Relaxed structures from a DFT study of interstitial B at the intrinsic stacking fault on (111) in Rh (Fm-3m)

They can include metastable forms and reference structures, such as a clean host or a free molecule. Learned potentials proposed many of the starting structures, and made any amorphous part.

A guest at one site (BRh132), relaxed in r2SCAN:
133
Lattice="8.0634 -4.6554 0 0 9.3109 0 0 0 24.1441" pbc="T T T"
Rh 4.032 -2.327 0.005
Rh 6.72 -2.328 0.003
Rh 0.001 -0.001 0.005
Rh 2.688 0 0.005
Rh 5.375 -0.001 0.005
Rh 1.345 2.328 0.005
Rh 4.031 2.328 0.005
Rh 6.719 2.327 0.003
Rh 0 4.656 0.003
Rh 2.688 4.656 0.003
Rh 5.376 4.656 0.003
Rh 1.344 6.984 0.005
Rh 5.376 -3.104 2.191
Rh 1.344 -0.776 2.192
Rh 4.032 -0.776 2.192
Rh 6.72 -0.776 2.191
Rh 0.001 1.551 2.192
Rh 2.688 1.552 2.192
Rh 5.375 1.551 2.192
Rh 1.344 3.88 2.191
Rh 4.032 3.88 2.191
Rh 6.719 3.879 2.191
Rh 0 6.207 2.191
Rh 2.688 6.208 2.192
Rh 6.72 -3.879 4.378
Rh 2.688 -1.552 4.38
Rh 5.375 -1.551 4.379
Rh 1.344 0.776 4.38
Rh 4.032 0.776 4.38
Rh 6.72 0.776 4.378
Rh 0 3.104 4.378
Rh 2.688 3.103 4.379
Rh 5.376 3.104 4.378
Rh 1.344 5.431 4.378
Rh 4.032 5.431 4.378
Rh 0.001 7.759 4.379
Rh 4.031 -2.328 6.57
Rh 6.72 -2.328 6.568
Rh 0.001 0.001 6.57
Rh 2.688 0 6.57
Rh 5.376 0.001 6.57
Rh 1.344 2.327 6.57
Rh 4.032 2.327 6.57
Rh 6.72 2.328 6.568
Rh 0 4.656 6.569
Rh 2.688 4.655 6.568
Rh 5.376 4.656 6.569
Rh 1.345 6.983 6.57
Rh 1.344 -0.776 8.757
Rh 4.033 -0.776 8.757
Rh 6.724 -0.774 8.75
Rh 0 1.552 8.758
Rh 2.688 1.553 8.757
Rh 5.376 1.552 8.758
Rh 1.341 3.883 8.75
Rh 4.035 3.883 8.75
Rh 6.716 3.881 8.75
Rh -0.001 6.203 8.75
Rh 2.688 6.207 8.758
Rh 5.377 6.203 8.75
Rh 5.401 -1.566 10.91
Rh 1.339 0.779 10.933
Rh 4.037 0.779 10.933
Rh 6.718 0.77 10.95
Rh 0.006 3.105 10.95
Rh 2.688 3.132 10.91
Rh 5.37 3.105 10.95
Rh 8.039 3.089 10.91
Rh 1.34 5.435 10.95
Rh 4.036 5.435 10.95
Rh 6.721 5.426 10.95
Rh 2.688 7.753 10.933
Rh 4.101 -0.816 13.103
Rh 2.688 1.632 13.103
Rh 1.275 8.495 13.103
Rh 8.045 -3.093 13.166
Rh 6.723 -0.774 13.168
Rh 5.394 1.562 13.166
Rh 1.341 3.882 13.168
Rh 4.036 3.882 13.168
Rh 6.716 3.882 13.168
Rh 0 6.203 13.168
Rh 2.688 6.186 13.166
Rh 5.376 6.203 13.168
B 2.688 0 14.33
Rh 5.396 -1.564 15.382
Rh 6.734 0.768 15.37
Rh 0 3.12 15.37
Rh 2.688 3.127 15.382
Rh 5.376 3.12 15.37
Rh 8.043 3.092 15.382
Rh 1.33 5.423 15.37
Rh 4.046 5.423 15.37
Rh 6.705 5.423 15.37
Rh 1.248 0.831 15.461
Rh 4.128 0.831 15.461
Rh 2.688 7.648 15.461
Rh 4.046 -2.329 17.59
Rh 6.725 -2.331 17.574
Rh 2.688 0 17.606
Rh 5.384 -0.011 17.59
Rh 1.35 2.34 17.59
Rh 4.026 2.34 17.59
Rh 6.714 2.325 17.574
Rh 8.056 4.644 17.59
Rh 0 4.656 17.576
Rh 2.688 4.662 17.574
Rh 5.376 4.656 17.576
Rh 1.33 6.982 17.59
Rh 8.062 -3.102 19.775
Rh 4.035 -0.777 19.778
Rh 6.722 -0.776 19.771
Rh 2.688 1.555 19.778
Rh 5.378 1.553 19.775
Rh 1.343 3.882 19.771
Rh 4.033 3.882 19.771
Rh 6.717 3.88 19.771
Rh -0.001 6.205 19.771
Rh 2.688 6.205 19.775
Rh 5.377 6.205 19.771
Rh 1.341 8.533 19.778
Rh 6.721 -3.881 21.961
Rh 2.688 -1.552 21.961
Rh 5.377 -1.553 21.96
Rh 1.344 0.776 21.961
Rh 4.032 0.776 21.961
Rh 6.719 0.774 21.961
Rh 0.002 3.104 21.961
Rh 2.688 3.106 21.96
Rh 5.374 3.104 21.961
Rh 8.062 3.103 21.96
Rh 1.343 5.433 21.961
Rh 4.033 5.433 21.961

A guest at one site (BRh132), relaxed in r2SCAN:
133
Lattice="8.0634 -4.6554 0 0 9.3109 0 0 0 24.1441" pbc="T T T"
Rh 4.032 -2.328 -0.001
Rh 6.72 -2.328 -0.001
Rh 0 0 -0.001
Rh 2.688 0 -0.001
Rh 5.376 0 -0.001
Rh 1.344 2.327 -0.001
Rh 4.032 2.327 -0.001
Rh 6.72 2.327 -0.001
Rh 0 4.655 -0.001
Rh 2.688 4.655 -0.001
Rh 5.376 4.655 -0.001
Rh 1.344 6.983 -0.001
Rh 5.376 -3.103 2.185
Rh 1.344 -0.777 2.184
Rh 4.031 -0.776 2.185
Rh 6.719 -0.776 2.184
Rh 0.001 1.552 2.185
Rh 2.687 1.552 2.185
Rh 5.376 1.553 2.185
Rh 1.344 3.878 2.185
Rh 4.033 3.88 2.184
Rh 6.721 3.879 2.185
Rh 0 6.206 2.185
Rh 2.689 6.206 2.185
Rh 6.72 -3.879 4.373
Rh 5.375 -1.552 4.37
Rh 1.344 0.776 4.372
Rh 4.031 0.776 4.373
Rh 6.719 0.777 4.37
Rh 0 3.103 4.372
Rh 2.688 3.103 4.372
Rh 5.377 3.103 4.37
Rh 1.344 5.43 4.373
Rh 4.033 5.432 4.37
Rh 0 7.758 4.37
Rh 2.689 7.758 4.37
Rh 4.032 -2.328 6.566
Rh 6.719 -2.327 6.562
Rh 2.688 -0.002 6.562
Rh 5.37 0.003 6.554
Rh 8.062 0 6.562
Rh 1.344 2.327 6.562
Rh 4.033 2.328 6.562
Rh 6.72 2.327 6.566
Rh 2.689 4.656 6.562
Rh 5.382 4.659 6.554
Rh 1.344 6.976 6.554
Rh 0 9.309 6.562
Rh 8.057 -3.108 8.737
Rh 6.698 -0.764 8.714
Rh 2.694 1.548 8.737
Rh 1.344 3.886 8.737
Rh 4.054 3.892 8.714
Rh 1.344 8.51 8.714
Rh 5.378 -3.1 8.756
Rh 4.028 -0.776 8.756
Rh 8.061 1.548 8.756
Rh 5.374 1.555 8.756
Rh 6.724 3.879 8.756
Rh 2.69 6.203 8.756
Rh 7.986 -1.507 10.886
Rh 1.344 0.686 10.886
Rh 2.766 3.148 10.886
Rh 2.694 -1.555 10.954
Rh 5.37 -1.556 10.954
Rh 4.053 0.764 10.955
Rh 6.72 0.783 10.954
Rh 5.382 3.1 10.954
Rh 8.057 3.1 10.954
Rh 4.031 5.438 10.954
Rh 6.699 5.419 10.955
Rh 1.344 5.455 10.955
B 1.344 2.327 12.071
Rh 5.37 -3.1 13.187
Rh 4.031 -0.783 13.187
Rh 6.699 -0.764 13.186
Rh 5.382 1.555 13.187
Rh 8.057 1.555 13.187
Rh 4.053 3.891 13.186
Rh 6.72 3.872 13.187
Rh 2.694 6.21 13.187
Rh 1.344 8.511 13.186
Rh 7.986 -3.149 13.255
Rh 2.766 1.507 13.255
Rh 1.344 3.969 13.255
Rh 5.378 -1.556 15.385
Rh 2.69 -1.549 15.385
Rh 8.057 -1.548 15.404
Rh 1.344 0.768 15.404
Rh 4.054 0.763 15.428
Rh 6.724 0.776 15.385
Rh 2.694 3.107 15.404
Rh 5.374 3.1 15.385
Rh 8.061 3.107 15.385
Rh 4.028 5.431 15.385
Rh 6.698 5.419 15.428
Rh 1.344 5.456 15.428
Rh 4.032 -2.328 17.576
Rh 6.719 -2.329 17.58
Rh 2.689 -0.001 17.58
Rh 5.382 -0.004 17.587
Rh 1.344 2.327 17.58
Rh 4.033 2.327 17.58
Rh 6.72 2.327 17.576
Rh 0 4.657 17.58
Rh 2.688 4.657 17.58
Rh 5.37 4.652 17.587
Rh 8.062 4.654 17.58
Rh 1.344 6.99 17.587
Rh 1.344 -0.775 19.769
Rh 4.033 -0.777 19.771
Rh 6.72 -0.777 19.769
Rh 0 1.552 19.769
Rh 2.688 1.552 19.769
Rh 5.377 1.551 19.771
Rh 1.344 3.879 19.769
Rh 4.031 3.879 19.769
Rh 6.719 3.878 19.771
Rh 0 6.208 19.771
Rh 2.689 6.208 19.771
Rh 5.375 6.207 19.771
Rh 6.719 -3.88 21.957
Rh 2.689 -1.551 21.956
Rh 5.376 -1.553 21.956
Rh 1.344 0.777 21.956
Rh 4.033 0.775 21.957
Rh 6.721 0.776 21.956
Rh 0.001 3.103 21.956
Rh 2.687 3.103 21.956
Rh 5.376 3.102 21.956
Rh 1.344 5.432 21.957
Rh 4.031 5.431 21.956
Rh 0 7.76 21.956

A guest at one site (BRh132), relaxed in r2SCAN:
133
Lattice="8.0634 -4.6554 0 0 9.3109 0 0 0 24.1441" pbc="T T T"
Rh 4.032 -2.326 0.009
Rh 6.721 -2.329 0.009
Rh 0 0 0.008
Rh 2.688 0 0.009
Rh 5.376 0 0.008
Rh 1.344 2.328 0.009
Rh 4.032 2.328 0.009
Rh 6.719 2.327 0.009
Rh 0.002 4.655 0.009
Rh 2.688 4.656 0.008
Rh 5.374 4.655 0.009
Rh 1.344 6.985 0.009
Rh 5.376 -3.103 2.197
Rh 1.344 -0.775 2.198
Rh 4.032 -0.775 2.198
Rh 6.721 -0.776 2.197
Rh 0 1.551 2.198
Rh 2.688 1.552 2.199
Rh 5.376 1.551 2.198
Rh 1.345 3.88 2.198
Rh 4.031 3.88 2.198
Rh 6.719 3.879 2.197
Rh 0 6.207 2.197
Rh 2.688 6.209 2.197
Rh 6.72 -3.88 4.386
Rh 2.688 -1.551 4.387
Rh 5.376 -1.552 4.386
Rh 1.344 0.776 4.386
Rh 4.032 0.776 4.386
Rh 6.72 0.776 4.386
Rh 0 3.104 4.387
Rh 2.688 3.104 4.386
Rh 5.376 3.104 4.387
Rh 1.344 5.432 4.386
Rh 4.032 5.432 4.386
Rh 0 7.759 4.386
Rh 4.032 -2.328 6.578
Rh 6.72 -2.328 6.578
Rh -0.001 0 6.577
Rh 2.688 0 6.577
Rh 5.377 0 6.577
Rh 1.344 2.328 6.577
Rh 4.032 2.328 6.577
Rh 6.72 2.328 6.578
Rh 0 4.656 6.578
Rh 2.688 4.656 6.577
Rh 5.376 4.656 6.578
Rh 1.344 6.983 6.578
Rh 5.376 -3.103 8.765
Rh 1.344 -0.776 8.763
Rh 4.032 -0.776 8.763
Rh 6.718 -0.775 8.766
Rh 0 1.552 8.763
Rh 2.688 1.552 8.763
Rh 5.376 1.552 8.763
Rh 1.344 3.88 8.763
Rh 4.032 3.88 8.763
Rh 6.721 3.881 8.766
Rh 0 6.207 8.765
Rh 2.688 6.206 8.766
Rh 8.061 -1.55 10.944
Rh 1.342 0.775 10.946
Rh 4.034 0.775 10.946
Rh 2.688 3.106 10.946
Rh 5.379 3.105 10.944
Rh 2.688 7.756 10.944
Rh 6.719 -3.879 10.952
Rh 5.376 -1.553 10.952
Rh 6.721 0.777 10.952
Rh 1.343 5.432 10.952
Rh 4.033 5.432 10.952
Rh 0 7.758 10.952
Rh 8.054 -3.095 13.145
Rh 4.029 -0.788 13.145
Rh 2.688 1.552 13.127
Rh 5.385 1.56 13.145
Rh 1.332 3.884 13.145
Rh 4.044 3.884 13.145
Rh 1.347 8.523 13.145
Rh 5.376 -3.103 13.161
Rh 6.715 -0.773 13.163
Rh 6.724 3.882 13.163
Rh 0 6.207 13.161
Rh 2.688 6.202 13.163
Rh 8.043 -1.54 15.348
Rh 1.256 0.725 15.282
Rh 4.12 0.725 15.282
Rh 5.397 3.116 15.348
Rh 2.688 3.206 15.282
Rh 2.688 7.735 15.348
Rh 6.708 -3.871 15.364
Rh 5.374 -1.566 15.364
Rh 6.731 0.784 15.364
Rh 1.331 5.437 15.364
Rh 4.045 5.437 15.364
Rh 0.002 7.745 15.364
B 2.688 1.552 16.456
Rh 4.044 -2.334 17.56
Rh 6.708 -2.335 17.56
Rh 2.688 -0.099 17.636
Rh 5.397 -0.012 17.573
Rh 6.731 2.321 17.56
Rh 1.258 2.378 17.636
Rh 4.118 2.378 17.636
Rh 8.043 4.643 17.573
Rh 0.001 4.669 17.56
Rh 2.688 4.68 17.573
Rh 5.375 4.669 17.56
Rh 1.332 6.977 17.56
Rh 5.376 -3.103 19.77
Rh 8.058 -3.112 19.78
Rh 4.043 -0.777 19.78
Rh 6.723 -0.778 19.769
Rh 5.382 1.543 19.78
Rh 2.688 1.552 19.799
Rh 1.349 3.889 19.78
Rh 4.027 3.889 19.78
Rh 6.716 3.878 19.769
Rh 0 6.207 19.77
Rh 2.688 6.212 19.769
Rh 1.333 8.534 19.78
Rh 6.718 -3.879 21.963
Rh 5.377 -1.553 21.963
Rh 8.061 -1.55 21.964
Rh 1.342 0.775 21.968
Rh 4.034 0.775 21.968
Rh 6.722 0.776 21.963
Rh 2.688 3.107 21.968
Rh 5.378 3.105 21.964
Rh 1.343 5.433 21.963
Rh 4.033 5.433 21.963
Rh -0.001 7.757 21.963
Rh 2.688 7.756 21.964

A guest at one site (BRh132), relaxed in r2SCAN:
133
Lattice="8.0634 -4.6554 0 0 9.3109 0 0 0 24.1441" pbc="T T T"
Rh 5.387 0.008 -0.001
Rh 8.051 0.007 -0.001
Rh 6.721 2.314 -0.001
Rh 2.701 4.662 -0.001
Rh 5.364 4.664 -0.001
Rh 4.031 6.97 -0.001
B 1.344 0.776 1.099
Rh 4.052 -0.787 2.211
Rh 6.72 -0.762 2.199
Rh 5.388 1.545 2.199
Rh 8.051 1.546 2.199
Rh 1.344 3.904 2.211
Rh 4.031 3.894 2.199
Rh 6.699 3.868 2.211
Rh 2.7 6.201 2.199
Rh 5.364 6.2 2.199
Rh 7.977 -3.053 2.277
Rh 2.774 1.602 2.277
Rh 1.344 8.436 2.277
Rh 2.7 -1.552 4.418
Rh 5.381 -1.554 4.405
Rh 1.344 0.776 4.437
Rh 4.039 0.767 4.418
Rh 6.72 0.776 4.406
Rh 0.005 3.115 4.418
Rh 2.683 3.115 4.418
Rh 5.371 3.101 4.405
Rh 8.052 3.103 4.418
Rh 1.344 5.437 4.405
Rh 4.032 5.432 4.406
Rh 6.713 5.422 4.418
Rh 4.033 -2.329 6.602
Rh 6.718 -2.326 6.605
Rh 2.691 -0.001 6.608
Rh 5.378 0.001 6.602
Rh 8.062 0.002 6.602
Rh 1.344 2.331 6.608
Rh 4.033 2.329 6.605
Rh 6.719 2.326 6.602
Rh 2.689 4.658 6.602
Rh 5.374 4.656 6.602
Rh 8.061 4.654 6.608
Rh 1.344 6.982 6.605
Rh 5.376 -3.104 8.791
Rh 1.344 -0.776 8.792
Rh 4.033 -0.776 8.79
Rh 6.721 -0.775 8.791
Rh 0 1.552 8.792
Rh 2.688 1.552 8.792
Rh 5.375 1.551 8.791
Rh 1.344 3.881 8.79
Rh 4.031 3.88 8.791
Rh 6.719 3.88 8.79
Rh -0.001 6.209 8.791
Rh 2.689 6.209 8.791
Rh 6.72 -3.88 10.976
Rh 2.688 -1.551 10.976
Rh 5.377 -1.552 10.975
Rh 1.344 0.776 10.975
Rh 4.032 0.776 10.976
Rh 6.72 0.776 10.974
Rh 0.001 3.104 10.976
Rh 2.687 3.104 10.976
Rh 5.375 3.104 10.975
Rh 1.344 5.433 10.975
Rh 4.032 5.432 10.974
Rh 0 7.76 10.976
Rh 5.375 -3.103 13.178
Rh 1.344 -0.776 13.179
Rh 4.032 -0.775 13.179
Rh 6.72 -0.775 13.178
Rh 0 1.552 13.179
Rh 2.688 1.552 13.179
Rh 5.376 1.552 13.178
Rh 1.344 3.88 13.179
Rh 4.032 3.88 13.178
Rh 6.72 3.88 13.179
Rh 0 6.208 13.178
Rh 2.688 6.208 13.178
Rh 6.72 -3.879 15.362
Rh 2.688 -1.551 15.362
Rh 5.375 -1.551 15.363
Rh 1.344 0.776 15.362
Rh 4.032 0.777 15.362
Rh 6.72 0.776 15.363
Rh 0 3.104 15.362
Rh 2.688 3.104 15.362
Rh 5.377 3.105 15.363
Rh 1.344 5.431 15.363
Rh 4.032 5.432 15.363
Rh 0.001 7.759 15.362
Rh 4.03 -2.327 17.549
Rh 6.719 -2.327 17.55
Rh 0 0 17.549
Rh 2.688 0 17.549
Rh 5.375 0.002 17.549
Rh 1.344 2.328 17.549
Rh 4.033 2.329 17.55
Rh 6.722 2.328 17.549
Rh -0.001 4.654 17.549
Rh 2.689 4.654 17.549
Rh 5.377 4.657 17.549
Rh 1.344 6.983 17.55
Rh 5.374 -3.103 19.743
Rh 8.061 -3.101 19.737
Rh 4.034 -0.776 19.741
Rh 6.719 -0.774 19.743
Rh 2.691 1.554 19.737
Rh 5.378 1.552 19.743
Rh 8.063 1.551 19.743
Rh 1.344 3.882 19.741
Rh 4.033 3.882 19.743
Rh 6.718 3.879 19.741
Rh 2.689 6.206 19.743
Rh 1.344 8.532 19.737
Rh 6.714 -3.869 21.925
Rh 8.052 -1.551 21.925
Rh 5.371 -1.548 21.937
Rh 1.344 0.776 21.906
Rh 4.038 0.786 21.925
Rh 6.72 0.776 21.936
Rh 2.699 3.105 21.925
Rh 5.381 3.107 21.937
Rh 1.344 5.426 21.937
Rh 4.032 5.432 21.936
Rh 0.005 7.749 21.925
Rh 2.683 7.749 21.925
Rh 6.699 -2.315 24.131
Rh 2.775 -0.05 24.066
Rh 4.053 2.34 24.131
Rh 1.344 2.428 24.066
Rh 7.977 4.606 24.066
Rh 1.344 6.96 24.131
